Relaxed structures: Fm-3m Ag(110) on Fd-3m Lu2Sn2O7(110)

6 cells of Ag(110) on 1 of Lu2Sn2O7(110), with [1-1-1] along [1-10]; the film is strained by +2.4% and +2.4% in the plane and −1.5% along its normal. The learned potential PET-MAD placed the film on the substrate, for up to three pairs of terminations. DFT then relaxed up to 6 Å on each side of the interface, with the rest of the substrate held and the rest of the film rigid, and the same atoms of each slab alone.

The interface (Ag48Lu20O70Sn20), relaxed in r2SCAN+rVV10:
158
Lattice="7.2409 0 0 0 10.2401 0 0 0 43.2" pbc="T T F"
O 1.722 7.585 6.664
O 5.515 7.587 6.667
Sn 7.239 8.691 6.86
Lu 3.616 8.933 6.973
O 1.474 10.149 7
O 5.764 10.148 7.001
O 3.619 0.837 8.011
Sn 1.728 1.209 8.527
Sn 5.511 1.209 8.527
O 7.24 2.201 8.455
O 3.618 5.101 8.515
O 7.238 5.31 8.726
Lu 1.815 6.453 8.672
Lu 5.422 6.455 8.669
O 0 8.06 8.733
O 3.619 7.937 8.762
O 2.063 2.606 9.977
O 5.174 2.607 9.975
O 1.659 0.01 10.157
O 5.583 0.01 10.157
Sn 3.62 3.919 10.204
Lu -0.001 3.9 10.283
Sn 0 9.012 10.475
O 2.054 5.109 10.715
O 5.184 5.111 10.716
Lu 3.622 8.85 10.668
O 1.563 7.726 10.785
O 5.678 7.727 10.786
Lu 1.83 1.363 12.227
Lu 5.411 1.359 12.23
O -0.001 2.585 12.204
O 3.62 2.962 12.161
O 0 9.955 12.248
O 3.619 0.043 12.308
O 7.239 5.459 12.285
Sn 1.794 6.372 12.273
Sn 5.445 6.373 12.273
O 3.619 7.306 12.303
O 2.05 5.12 13.832
O 5.191 5.12 13.832
O 1.571 7.68 13.832
O 5.67 7.68 13.832
Lu 0 3.84 14.071
Sn 3.62 3.84 14.071
Sn 0 8.96 14.071
Lu 3.62 8.96 14.071
O 1.571 0 14.311
O 5.67 0 14.311
O 2.05 2.56 14.311
O 5.191 2.56 14.311
O 3.62 0.338 15.881
Sn 1.81 1.28 15.881
Sn 5.431 1.28 15.881
O 0 2.221 15.881
O 3.62 4.782 15.881
O 0 5.12 15.881
Lu 1.81 6.4 15.881
Lu 5.431 6.4 15.881
O 3.62 7.68 15.881
O 0 8.019 15.881
O 1.571 0 17.452
O 5.67 0 17.452
O 2.05 2.56 17.452
O 5.191 2.56 17.452
Lu 0 3.84 17.692
Sn 3.62 3.84 17.692
Sn 0 8.96 17.692
Lu 3.62 8.96 17.692
O 2.05 5.12 17.931
O 5.191 5.12 17.931
O 1.571 7.68 17.931
O 5.67 7.68 17.931
O 3.618 0.053 19.408
O 3.618 7.322 19.443
Lu 5.419 1.341 19.492
Lu 1.827 1.352 19.496
O 7.24 2.571 19.509
O 7.238 5.437 19.469
Sn 1.786 6.375 19.474
Sn 5.449 6.378 19.48
O 7.24 9.945 19.534
O 3.626 2.921 19.582
O 2.055 5.099 21.012
O 5.176 5.103 21.009
O 1.535 7.716 20.968
O 5.681 7.717 20.991
Lu 3.611 8.847 21.026
Sn 7.231 9.006 21.332
Lu 7.23 3.919 21.404
Sn 3.622 3.892 21.5
O 5.538 0.015 21.561
O 1.698 10.235 21.573
O 2.028 2.607 21.696
O 5.235 2.629 21.724
O 3.58 7.943 22.883
O 7.223 5.313 22.951
Lu 1.831 6.428 22.967
Lu 5.382 6.445 23.013
O 0.018 8.012 23.094
Sn 1.758 1.233 23.168
Sn 5.519 1.245 23.18
O 3.615 5.082 23.178
O 0.026 2.19 23.344
O 3.632 1.091 23.854
O 5.728 10.005 24.517
Lu 3.707 9.04 24.615
O 1.575 10.008 24.576
O 1.853 7.265 25.021
O 5.236 7.42 24.971
Sn 0.091 8.53 25.025
Ag 1.206 5.628 26.609
Ag 3.56 2.236 26.67
Ag 5.952 3.992 26.697
Ag 3.711 7.096 26.734
Ag 1.111 0.67 26.753
Ag 5.835 9.235 27.062
Ag 1.118 3.163 28.016
Ag 1.119 8.238 28.001
Ag 5.908 1.529 28.115
Ag 3.559 4.7 28.094
Ag 6.043 6.496 28.109
Ag 3.431 9.937 28.104
Ag 1.038 0.591 29.523
Ag 3.469 2.237 29.533
Ag 5.957 3.989 29.544
Ag 1.16 5.68 29.476
Ag 3.527 7.374 29.478
Ag 5.889 9.104 29.685
Ag 5.903 1.441 30.947
Ag 1.094 3.13 30.922
Ag 3.515 4.816 30.945
Ag 5.933 6.52 30.946
Ag 1.119 8.226 30.889
Ag 3.46 9.951 30.959
Ag 1.093 0.557 32.376
Ag 3.506 2.264 32.376
Ag 5.92 3.97 32.376
Ag 1.093 5.677 32.376
Ag 3.506 7.384 32.376
Ag 5.92 9.091 32.376
Ag 5.925 1.414 33.764
Ag 1.098 3.121 33.764
Ag 3.511 4.828 33.764
Ag 5.925 6.534 33.764
Ag 1.098 8.241 33.764
Ag 3.511 9.948 33.764
Ag 1.094 0.558 35.259
Ag 3.508 2.265 35.259
Ag 5.921 3.971 35.259
Ag 1.094 5.678 35.259
Ag 3.508 7.385 35.259
Ag 5.921 9.091 35.259
Ag 5.919 1.411 36.522
Ag 1.092 3.118 36.522
Ag 3.506 4.825 36.522
Ag 5.919 6.531 36.522
Ag 1.092 8.238 36.522
Ag 3.506 9.945 36.522

The strained slab of Fm-3m Ag(110) alone (Ag48), relaxed in r2SCAN+rVV10:
48
Lattice="7.2409 0 0 0 10.2401 0 0 0 23.04" pbc="T T F"
Ag 1.081 0.551 6.632
Ag 3.493 2.259 6.632
Ag 5.906 3.967 6.631
Ag 1.079 5.672 6.631
Ag 3.491 7.38 6.632
Ag 5.905 9.087 6.63
Ag 5.907 1.405 7.901
Ag 1.079 3.111 7.902
Ag 3.493 4.819 7.902
Ag 5.906 6.526 7.901
Ag 1.077 8.231 7.902
Ag 3.493 9.938 7.903
Ag 1.077 0.549 9.405
Ag 3.491 2.256 9.405
Ag 5.905 3.962 9.405
Ag 1.077 5.668 9.405
Ag 3.49 7.376 9.405
Ag 5.904 9.083 9.404
Ag 5.903 1.401 10.782
Ag 1.077 3.107 10.783
Ag 3.491 4.815 10.782
Ag 5.904 6.522 10.782
Ag 1.076 8.227 10.782
Ag 3.49 9.934 10.783
Ag 1.077 0.548 12.236
Ag 3.49 2.254 12.236
Ag 5.904 3.961 12.236
Ag 1.077 5.668 12.236
Ag 3.49 7.374 12.236
Ag 5.904 9.081 12.236
Ag 5.909 1.405 13.625
Ag 1.082 3.112 13.625
Ag 3.495 4.818 13.625
Ag 5.909 6.525 13.625
Ag 1.082 8.232 13.625
Ag 3.495 9.938 13.625
Ag 1.078 0.549 15.12
Ag 3.492 2.255 15.12
Ag 5.905 3.962 15.12
Ag 1.078 5.669 15.12
Ag 3.492 7.375 15.12
Ag 5.905 9.082 15.12
Ag 5.903 1.402 16.382
Ag 1.076 3.109 16.382
Ag 3.49 4.815 16.382
Ag 5.903 6.522 16.382
Ag 1.076 8.229 16.382
Ag 3.49 9.935 16.382
